Relaxed structures from a DFT study of the reaction Al(C2H5)3* → Al(C2H5)2* + C2H5* on Al-terminated θ-CuAl2(001) precovered with 6.2 C2H5 per nm²

They can include metastable forms and reference structures, such as a clean host or a free molecule. Learned potentials proposed many of the starting structures, and made any amorphous part.

A slab (Al64C18Cu24H45), relaxed in rev-vdW-DF2 with the first 48 atoms held:
151
Lattice="12.0884 0 0 0 12.0884 0 0 0 27.5" pbc="T T F"
Al 3.979 0.957 6
Al 10.023 0.957 6
Al 0.957 2.065 6
Al 7.001 2.065 6
Al 5.088 3.979 6
Al 11.132 3.979 6
Al 2.065 5.088 6
Al 8.11 5.088 6
Al 3.979 7.001 6
Al 10.023 7.001 6
Al 0.957 8.11 6
Al 7.001 8.11 6
Al 5.088 10.023 6
Al 11.132 10.023 6
Al 2.065 11.132 6
Al 8.11 11.132 6
Cu 0 0 7.218
Cu 6.044 0 7.218
Cu 3.022 3.022 7.218
Cu 9.066 3.022 7.218
Cu 0 6.044 7.218
Cu 6.044 6.044 7.218
Cu 3.022 9.066 7.218
Cu 9.066 9.066 7.218
Al 2.065 0.957 8.435
Al 8.11 0.957 8.435
Al 5.088 2.065 8.435
Al 11.132 2.065 8.435
Al 0.957 3.979 8.435
Al 7.001 3.979 8.435
Al 3.979 5.088 8.435
Al 10.023 5.088 8.435
Al 2.065 7.001 8.435
Al 8.11 7.001 8.435
Al 5.088 8.11 8.435
Al 11.132 8.11 8.435
Al 0.957 10.023 8.435
Al 7.001 10.023 8.435
Al 3.979 11.132 8.435
Al 10.023 11.132 8.435
Cu 0 0 9.653
Cu 6.044 0 9.653
Cu 3.022 3.022 9.653
Cu 9.066 3.022 9.653
Cu 0 6.044 9.653
Cu 6.044 6.044 9.653
Cu 3.022 9.066 9.653
Cu 9.066 9.066 9.653
Al 0.918 2.154 10.73
Al 9.976 6.92 10.703
Al 11.186 9.963 10.732
Al 4.044 0.987 10.815
Al 2.064 5.091 10.773
Al 4.022 7.045 10.825
Al 8.081 11.145 10.802
Al 2.141 11.169 10.779
Al 9.974 0.983 10.851
Al 5.156 3.936 10.853
Al 11.079 4.035 10.874
Al 8.018 5.008 10.883
Al 1.019 8.05 10.889
Al 6.94 8.144 10.863
Al 7.035 2.034 11.003
Al 5.077 10.045 10.973
Cu 9.058 9.08 12.04
Cu 12.084 0.042 12.06
Cu 3.032 3.038 12.061
Cu 0.053 5.99 12.176
Cu 6.052 6.067 12.209
Cu 3.021 9.062 12.185
Cu 6.059 12.071 12.214
Cu 9.057 3.068 12.263
Al 3.731 5.254 12.903
Al 8.438 6.931 12.942
Al 2.095 0.869 12.954
Al 11.395 2.244 12.966
Al 11.118 8.137 12.984
Al 0.855 10.044 13.006
Al 10.018 11.2 12.96
Al 4.617 1.622 13.435
Al 7.44 10.368 13.418
Al 8.117 1.054 13.485
Al 4.007 10.991 13.469
Al 1.286 4.1 13.621
Al 10.439 4.839 13.646
Al 1.698 7.257 13.622
Al 4.562 7.731 13.627
Al 7.633 4.603 13.747
H 6.145 2.789 14.963
C 5.089 2.524 15.136
H 4.54 3.484 15.077
H 2.444 2.668 15.254
H 6.702 8.791 15.26
C 7.277 9.731 15.302
H 5.817 6.728 15.444
C 8.322 1.128 15.496
H 10.413 1.78 15.521
C 1.686 3.435 15.503
H 9.278 8.842 15.476
C 3.94 10.831 15.468
H 10.223 0.025 15.607
C 10.893 5.156 15.592
H 11.957 5.445 15.593
H 4.129 6.328 15.569
C 4.828 7.185 15.566
C 1.52 7.734 15.583
H 1.752 10.683 15.624
C 7.261 4.779 15.743
H 10.348 6.103 15.741
H 2.367 8.42 15.738
H 4.174 9.796 15.742
H 0.784 2.861 15.774
H 6.164 4.755 15.803
H 7.879 6.903 15.828
H 0.041 9.348 15.782
H 2.378 0.222 15.908
H 7.711 0.317 15.927
C 9.779 0.979 15.94
H 7.911 2.064 15.898
H 6.643 10.442 15.855
H 4.746 11.448 15.895
H 11.456 7.736 16.045
C 8.595 9.496 16.045
H 1.789 6.817 16.131
C 2.595 11.241 16.071
C 0.265 8.353 16.202
H 9.133 10.437 16.229
H 7.597 3.869 16.263
C 4.958 1.941 16.543
H 3.083 4.815 16.482
C 7.785 6.02 16.48
H 5.599 1.06 16.682
C 2.167 4.243 16.705
H 3.926 1.642 16.775
H 11.306 3.361 16.774
H 9.603 3.814 16.768
C 10.623 4.22 16.769
H 8.771 5.849 16.921
C 4.764 7.856 16.939
H 9.891 1.024 17.038
H 8.431 9.014 17.025
H 1.407 4.959 17.053
H 5.507 8.657 17.055
H 3.775 8.278 17.167
H 2.551 11.057 17.159
H 5.263 2.684 17.301
H 7.112 6.303 17.306
H 0.377 8.483 17.293
H 2.401 3.586 17.56
H 10.768 4.742 17.731
H 4.971 7.106 17.724
